Relaxed surfaces of CaNiSi (P4/nmm)

Miller indices refer to the conventional cell with roughly a = 4.0 Å, c = 7.0 Å. A slab's termination, or an adsorbate's site, needn't be the most stable one. Unless it was free, the lattice is the bulk crystal's, which may come from another functional.

A (001) slab with H added as an adsorbate (Ca16HNi16Si16), relaxed in r2SCAN with the first 24 atoms held:
49
Lattice="8.1531 0 0 0 8.1531 0 0 0 25.9577" pbc="T T F"
Ca 3.057 3.057 6.262
Ca 7.134 3.057 6.262
Ca 3.057 7.134 6.262
Ca 7.134 7.134 6.262
Si 1.019 1.019 7.295
Si 5.096 1.019 7.295
Si 1.019 5.096 7.295
Si 5.096 5.096 7.295
Ni 3.057 1.019 8.41
Ni 7.134 1.019 8.41
Ni 1.019 3.057 8.41
Ni 5.096 3.057 8.41
Ni 3.057 5.096 8.41
Ni 7.134 5.096 8.41
Ni 1.019 7.134 8.41
Ni 5.096 7.134 8.41
Si 3.057 3.057 9.541
Si 7.134 3.057 9.541
Si 3.057 7.134 9.541
Si 7.134 7.134 9.541
Ca 1.019 1.019 10.571
Ca 5.096 1.019 10.571
Ca 1.019 5.096 10.571
Ca 5.096 5.096 10.571
Ca 3.062 3.057 12.889
Ca 7.12 3.057 12.902
Ca 3.06 7.134 12.903
Ca 7.133 7.134 12.884
Si 1.018 1.011 13.911
Si 5.099 1.021 13.916
Si 1.018 5.104 13.911
Si 5.099 5.094 13.916
Ni 1.013 3.057 15.037
Ni 3.056 1.028 15.074
Ni 7.136 1.022 15.055
Ni 5.071 3.057 15.102
Ni 3.056 5.086 15.074
Ni 7.136 5.093 15.055
Ni 1.032 7.134 15.062
Ni 5.101 7.134 15.051
Si 3.033 3.057 16.143
Si 7.145 7.134 16.148
Si 7.14 3.057 16.165
Si 3.063 7.134 16.169
Ca 1.022 1.031 17.212
Ca 5.116 0.997 17.203
Ca 1.022 5.084 17.212
Ca 5.116 5.118 17.203
H 2.812 3.057 17.788

A (001) slab with H added as an adsorbate (Ca16HNi16Si16), relaxed in r2SCAN with the first 24 atoms held:
49
Lattice="8.1531 0 0 0 8.1531 0 0 0 25.9577" pbc="T T F"
Ca 3.057 3.057 6.262
Ca 7.134 3.057 6.262
Ca 3.057 7.134 6.262
Ca 7.134 7.134 6.262
Si 1.019 1.019 7.295
Si 5.096 1.019 7.295
Si 1.019 5.096 7.295
Si 5.096 5.096 7.295
Ni 3.057 1.019 8.41
Ni 7.134 1.019 8.41
Ni 1.019 3.057 8.41
Ni 5.096 3.057 8.41
Ni 3.057 5.096 8.41
Ni 7.134 5.096 8.41
Ni 1.019 7.134 8.41
Ni 5.096 7.134 8.41
Si 3.057 3.057 9.541
Si 7.134 3.057 9.541
Si 3.057 7.134 9.541
Si 7.134 7.134 9.541
Ca 1.019 1.019 10.571
Ca 5.096 1.019 10.571
Ca 1.019 5.096 10.571
Ca 5.096 5.096 10.571
Ca 3.054 3.057 12.904
Ca 7.137 3.057 12.904
Ca 3.054 7.134 12.867
Ca 7.138 7.134 12.867
Si 1.019 1.029 13.931
Si 5.096 1.032 13.933
Si 1.019 5.086 13.931
Si 5.096 5.082 13.933
Ni 1.019 7.134 15.015
Ni 5.096 7.134 14.983
Ni 3.041 1.051 15.07
Ni 7.15 1.051 15.07
Ni 1.019 3.057 15.114
Ni 5.096 3.057 15.092
Ni 3.041 5.064 15.07
Ni 7.15 5.064 15.07
Si 3.083 7.134 16.059
Si 7.108 7.134 16.059
Si 3.039 3.057 16.221
Si 7.152 3.057 16.221
Ca 5.096 1.01 17.18
Ca 5.096 5.105 17.18
Ca 1.019 0.825 17.378
Ca 1.019 5.289 17.378
H 1.019 7.134 18.746

A (001) slab with N added as an adsorbate (Ca16NNi16Si16), relaxed in r2SCAN with the first 24 atoms held:
49
Lattice="8.1531 0 0 0 8.1531 0 0 0 25.9577" pbc="T T F"
Ca 3.057 3.057 6.262
Ca 7.134 3.057 6.262
Ca 3.057 7.134 6.262
Ca 7.134 7.134 6.262
Si 1.019 1.019 7.295
Si 5.096 1.019 7.295
Si 1.019 5.096 7.295
Si 5.096 5.096 7.295
Ni 3.057 1.019 8.41
Ni 7.134 1.019 8.41
Ni 1.019 3.057 8.41
Ni 5.096 3.057 8.41
Ni 3.057 5.096 8.41
Ni 7.134 5.096 8.41
Ni 1.019 7.134 8.41
Ni 5.096 7.134 8.41
Si 3.057 3.057 9.541
Si 7.134 3.057 9.541
Si 3.057 7.134 9.541
Si 7.134 7.134 9.541
Ca 1.019 1.019 10.571
Ca 5.096 1.019 10.571
Ca 1.019 5.096 10.571
Ca 5.096 5.096 10.571
Ca 3.057 3.057 12.845
Ca 7.134 7.134 12.845
Ca 7.134 3.057 12.857
Ca 3.057 7.134 12.894
Si 1.047 0.992 13.925
Si 5.068 0.992 13.925
Si 1.047 5.123 13.925
Si 5.068 5.123 13.925
Ni 7.134 0.941 14.947
Ni 1.097 3.057 14.947
Ni 5.017 3.057 14.947
Ni 7.134 5.174 14.947
Ni 3.057 0.999 15.119
Ni 3.057 5.116 15.119
Ni 1.039 7.134 15.119
Ni 5.076 7.134 15.119
Si 7.134 3.057 15.882
Si 3.057 3.057 16.179
Si 3.057 7.134 16.242
Si 7.134 7.134 16.179
Ca 0.824 1.214 17.257
Ca 5.291 1.214 17.257
Ca 0.824 4.901 17.257
Ca 5.291 4.901 17.257
N 7.134 3.057 17.598
